Relaxed surfaces of YSr3Cu8O16 (P-4)

Miller indices refer to the conventional cell with roughly a = 5.8 Å, c = 9.8 Å. A slab's termination, or an adsorbate's site, needn't be the most stable one. Unless it was free, the lattice is the bulk crystal's, which may come from another functional.

A (101) slab (24 Cu, 48 O, 9 Sr and 3 Y atoms, net moment 3.9 μB), relaxed in r2SCAN with the first 34 atoms held:
84
Lattice="5.855 0 0 0 11.1637 0 0 0 29.8569" pbc="T T F"
O 3.703 9.701 12.05
O 0.762 4.084 12.187
O 4.311 0.946 12.685
O 1.381 6.381 12.842
O 0.801 10.939 12.837
O 3.939 5.393 12.862
Sr 2.928 3.021 13.023
Sr 0 8.558 12.995
Cu 0.012 1.243 13.608
Cu 2.989 6.767 13.683
O 5.093 2.752 14.349
Y 0 5.022 14.256
Sr 2.928 10.604 14.256
O 2.152 8.227 14.441
O 1.523 1.487 14.606
O 4.585 7.025 14.595
O 1.916 3.944 15.213
O 5.054 9.488 15.193
O 4.332 0.674 15.926
O 1.27 6.227 15.892
Cu 4.453 2.51 16.074
O 4.474 4.371 16.105
Cu 2.866 5.296 16.071
Cu 4.424 8.045 16.132
Cu 1.431 8.058 16.111
Cu 1.402 2.445 16.179
Cu 5.843 10.837 16.157
O 1.544 9.879 16.307
O 3.703 6.63 17.035
O 0.762 1.014 17.172
O 4.311 9.039 17.67
O 3.939 2.322 17.847
O 1.381 3.31 17.827
O 0.801 7.869 17.822
O 4.254 4.028 7.756
O 0.691 2.743 8.042
O 1.353 9.188 8.025
Sr 0.19 0.408 8.095
Sr 2.985 6.075 8.089
O 3.928 8.302 8.079
Cu 5.783 4.26 8.662
Cu 2.952 9.688 8.753
Sr 2.913 2.584 9.213
O 2.182 0.09 9.424
O 5.088 5.86 9.368
Y 5.769 8.17 9.359
O 1.523 4.595 9.609
O 4.577 10.16 9.561
O 5.048 1.393 10.187
O 1.924 7 10.245
O 4.328 3.758 10.949
O 1.277 9.296 10.98
Cu 5.85 2.751 11.143
Cu 4.446 5.596 11.093
Cu 2.851 8.35 11.125
Cu 1.451 11.13 11.129
Cu 4.406 11.133 11.13
Cu 1.417 5.512 11.197
O 4.455 7.438 11.217
O 1.555 1.79 11.297
Sr 0.019 5.534 18.029
Sr 2.934 11.146 18.022
Cu 0.046 9.354 18.535
Cu 3.009 3.714 18.594
O 5.168 10.905 19.211
O 2.215 5.199 19.31
Y 5.805 1.986 19.376
O 1.6 9.572 19.435
O 4.586 3.973 19.467
Sr 3.023 7.575 19.473
O 1.847 0.926 20.259
O 5.146 6.429 20.397
O 1.142 3.228 20.936
Cu 1.494 5.003 21.041
Cu 4.497 10.696 20.964
O 4.321 1.377 21.059
Cu 2.711 2.286 21.119
Cu 4.382 4.923 21.084
O 4.511 8.9 21.094
Cu 1.472 10.491 21.061
Cu 0.119 7.786 21.3
O 1.622 6.748 21.471
O 3.348 3.784 21.956
O 0.959 9.175 22.108

A (111) slab (24 Cu, 48 O, 9 Sr and 3 Y atoms, net moment 2.9 μB), relaxed in r2SCAN with the first 33 atoms held:
84
Lattice="8.2802 0 0 4.1401 10.3677 0 0 0 27.1052" pbc="T T F"
O 8.806 10.007 11.496
O 4.585 2.201 11.585
Cu 5.262 3.908 11.776
O 5.949 5.638 11.814
Cu 7.26 9.07 11.802
O 5.681 8.177 12.021
Sr 2.07 2.427 12.26
O 7.835 1.779 12.555
Cu 5.143 0.901 12.74
O 3.762 4.304 12.793
Cu 3.105 6.046 12.803
O 10.879 7.821 12.837
O 2.482 0.028 12.9
Sr 4.14 9.765 13.199
O 8.659 4.096 13.272
O 8.64 6.561 13.37
Cu 9.301 8.269 13.641
Cu 7.158 3.081 13.674
O 9.938 9.975 13.863
O 5.576 2.171 14.015
Sr 6.21 6.736 14.137
Cu 9.315 5.289 14.541
O 3.781 6.055 14.532
O 7.755 8.683 14.535
Cu 3.137 0.086 14.611
O 2.704 1.884 14.674
O 6.472 4.287 14.915
Y 4.14 3.755 15.096
O 4.666 8.353 15.291
O 0.445 0.548 15.381
Cu 1.122 2.255 15.572
O 1.809 3.985 15.61
Cu 3.12 7.417 15.597
O 8.667 1.588 7.634
Cu 7.237 0.637 8.061
O 10.075 9.869 8.216
Sr 5.957 4.197 8.522
O 3.621 3.4 8.871
Cu 1.163 2.49 8.953
O 6.726 9.362 9.023
O 7.558 5.91 9.092
O 6.51 1.85 9.159
Cu 7.143 7.636 9.203
Sr 4.115 0.97 9.298
O 4.476 5.673 9.636
O 4.529 8.179 9.653
Cu 5.185 9.873 9.859
Cu 2.983 4.701 9.961
O 1.741 1.166 10.105
O 9.662 3.844 10.192
Sr 10.415 8.402 10.217
O 11.887 10.365 10.714
Cu 7.256 1.772 10.825
Cu 5.134 6.918 10.795
O 8.01 7.708 10.818
O 6.808 3.551 10.885
O 10.583 5.961 11.136
Y 8.272 5.405 11.204
O 9.811 6.512 15.831
Sr 6.191 0.703 16.067
O 3.681 0.09 16.349
O 7.845 2.644 16.463
Cu 5.174 9.608 16.536
Cu 7.312 4.42 16.575
O 6.786 6.186 16.636
O 10.686 8.694 16.658
O 4.524 2.374 16.954
O 4.57 4.869 17.214
Sr 8.205 8.175 17.183
Cu 3.021 1.432 17.433
Cu 5.193 6.581 17.488
O 5.738 8.326 17.704
O 1.495 0.52 17.77
Sr 2.173 5.077 17.927
Cu 5.335 3.513 18.225
O 8.054 4.439 18.222
Cu 11.586 8.742 18.316
O 3.668 6.976 18.421
O 7.282 0.21 18.52
O 2.298 2.723 18.516
Y 8.413 2.207 18.591
O 9.052 9.486 19.152
Cu 5.678 0.656 19.261
O 6.191 2.391 19.381

A (102) slab (24 Cu, 48 O, 9 Sr and 3 Y atoms, net moment 3.7 μB), relaxed in r2SCAN with the first 32 atoms held:
84
Lattice="5.855 0 0 0 15.0822 0 0 0 27.5519" pbc="T T F"
O 2.152 8.954 11.764
O 0.762 1.243 11.957
O 4.474 4.765 12.06
Cu 2.866 5.649 12.333
Sr 2.928 11.259 12.374
Cu 0.012 13.174 12.359
Sr 2.928 15.046 12.395
O 1.27 6.586 12.472
O 5.054 9.895 12.891
O 3.939 2.255 13.026
O 1.381 3.194 13.335
Cu 1.431 8.242 13.284
Cu 4.424 8.223 13.299
O 1.523 13.074 13.381
O 5.093 14.354 13.557
O 3.703 6.589 13.684
O 1.544 9.896 14.071
Y 0 1.444 14.219
Sr 0 5.198 14.199
Cu 5.843 10.85 14.246
Cu 2.989 3.28 14.256
O 4.332 11.871 14.359
O 1.916 0.11 14.767
O 0.801 7.498 14.836
O 4.311 8.653 15.08
Cu 4.453 13.555 15.105
O 4.585 3.223 15.202
Cu 1.402 13.459 15.183
O 2.152 4.408 15.454
O 0.762 11.779 15.647
O 4.474 0.219 15.75
Cu 2.866 1.103 16.023
O 4.273 2.711 7.688
O 2.793 13.375 8.385
Sr 3.004 0.778 8.59
Cu 5.704 2.738 8.715
Sr 2.958 4.549 8.75
O 5.041 14.504 9.158
O 3.913 6.651 9.463
O 1.483 2.56 9.58
Cu 4.109 13.027 9.63
O 1.342 7.502 9.705
Cu 1.766 12.829 9.776
O 5.01 3.949 9.925
O 3.1 11.499 9.861
O 1.507 14.569 10.301
Cu 5.808 0.371 10.517
Sr 0.185 9.64 10.483
Y 5.764 6.081 10.621
Cu 2.937 7.726 10.573
O 4.27 1.374 10.654
O 1.92 4.64 11.058
O 0.772 12.026 11.091
Cu 4.403 3.057 11.421
O 4.338 13.177 11.444
Cu 1.41 2.908 11.46
O 4.568 7.867 11.489
Cu 0.051 8.667 15.997
Sr 2.954 10.5 16.076
O 1.24 1.963 16.235
Sr 2.975 6.651 16.24
O 5.029 5.254 16.748
O 3.997 12.837 16.687
O 1.607 8.596 16.929
Cu 4.607 3.508 17.031
Cu 1.345 3.674 16.98
O 1.297 13.84 16.988
O 5.175 9.899 17.154
O 3.681 1.993 17.414
O 1.551 5.279 17.781
Cu 2.836 13.534 17.937
Sr 5.709 0.687 17.966
Cu 0.029 6.211 18.05
Y 0.017 11.925 18.042
O 4.424 7.316 18.219
O 0.102 3.16 18.253
Cu 4.547 9.029 18.722
O 1.835 10.605 18.706
Cu 1.489 8.819 18.778
O 4.221 13.277 19.102
O 0.863 7.255 19.276
O 1.711 13.069 19.323
O 4.496 10.692 19.51
Cu 3.048 11.778 19.459
